Relaxed structures: ZnIrF6

In ZnIrF6, every F atom was replaced by H, Cl or Br. Each began in the structure of ZnIrF6, and the atoms and the lattice relaxed within its symmetry.

ZnIrF6 (R-3), spin-polarized, relaxed in PBEsol (GPAW):
{"group": "R-3", "cell": {"a": 5.002, "c": 13.756}, "sites": [["F", "18f", 0.0101, 0.6501, 0.2487], ["Ir", "3b", 0, 0, 0.5], ["Zn", "3a", 0, 0, 0]]}

ZnIrH6 (R-3), unstable to distortion according to a learned potential, relaxed in PBEsol (GPAW):
{"group": "R-3", "cell": {"a": 4.534, "c": 9.731}, "sites": [["H", "18f", 0.0075, 0.6462, 0.911], ["Ir", "3b", 0, 0, 0.5], ["Zn", "3a", 0, 0, 0]]}

ZnIrCl6 (R-3), relaxed in r2SCAN (VASP):
{"group": "R-3", "cell": {"a": 5.998, "c": 16.165}, "sites": [["Cl", "18f", 0.0031, 0.681, 0.4181], ["Ir", "3b", 0, 0, 0.5], ["Zn", "3a", 0, 0, 0]]}

ZnIrCl6 (R-3), relaxed in PBEsol (GPAW):
{"group": "R-3", "cell": {"a": 5.929, "c": 15.964}, "sites": [["Cl", "18f", 0.0073, 0.6819, 0.4179], ["Ir", "3b", 0, 0, 0.5], ["Zn", "3a", 0, 0, 0]]}

ZnIrBr6 (R-3), relaxed in PBEsol (GPAW):
{"group": "R-3", "cell": {"a": 6.303, "c": 16.903}, "sites": [["Br", "18f", 0.0037, 0.6556, 0.0844], ["Ir", "3b", 0, 0, 0.5], ["Zn", "3a", 0, 0, 0]]}
